Relaxed point defects in LaPd3In2 (P6/mmm)

Each is one defect in a periodic cell, named by the atoms that it adds and removes. Nearby atoms may have rearranged, and its site needn't be the most stable one. Unless it was free, the lattice is the bulk crystal's, which may come from another functional.

One Pd vacancy (In18La9Pd26), relaxed in r2SCAN:
53
Lattice="0 10.0446 0 8.6988 -5.0223 0 0 0 -12.8973" pbc="T T T"
In 5.797 -3.334 -12.891
In 0.002 3.334 -12.891
In 5.797 3.334 -12.891
In 0.002 6.71 -12.891
In 2.9 -1.588 -12.761
In 2.9 1.588 -12.761
La 2.9 5.022 -12.771
Pd 7.249 -2.511 -10.748
Pd 8.482 0 -10.748
Pd 7.249 2.511 -10.748
Pd 1.51 2.754 -10.748
Pd 4.289 2.754 -10.748
Pd 6.016 5.022 -10.748
Pd 1.51 7.29 -10.748
Pd 4.289 7.29 -10.748
In 2.9 -1.588 -8.734
In 2.9 1.588 -8.734
La 2.9 5.022 -8.725
In 5.797 -3.334 -8.605
In 0.002 3.334 -8.605
In 5.797 3.334 -8.605
In 0.002 6.71 -8.605
La 5.863 0 -8.262
La 8.635 5.022 -8.262
Pd 4.346 -2.469 -6.474
Pd 2.9 0 -6.491
Pd 8.696 0 -6.455
Pd 1.453 2.469 -6.474
Pd 4.346 2.469 -6.474
Pd 5.802 5.022 -6.455
Pd 1.453 7.575 -6.474
Pd 7.249 -2.511 -6.431
Pd 7.249 2.511 -6.431
In 2.9 -1.658 -4.299
La 5.819 0 -4.299
In 2.9 1.658 -4.299
In 0.03 3.345 -4.299
In 5.77 3.345 -4.299
La 2.9 5.022 -4.299
La 8.679 5.022 -4.299
In 0.03 6.7 -4.299
In 5.77 6.7 -4.299
Pd 7.249 -2.511 -2.167
Pd 7.249 2.511 -2.167
Pd 4.346 -2.469 -2.125
Pd 2.9 0 -2.107
Pd 8.696 0 -2.143
Pd 1.453 2.469 -2.125
Pd 4.346 2.469 -2.125
Pd 5.802 5.022 -2.143
Pd 1.453 7.575 -2.125
La 5.863 0 -0.336
La 8.635 5.022 -0.336
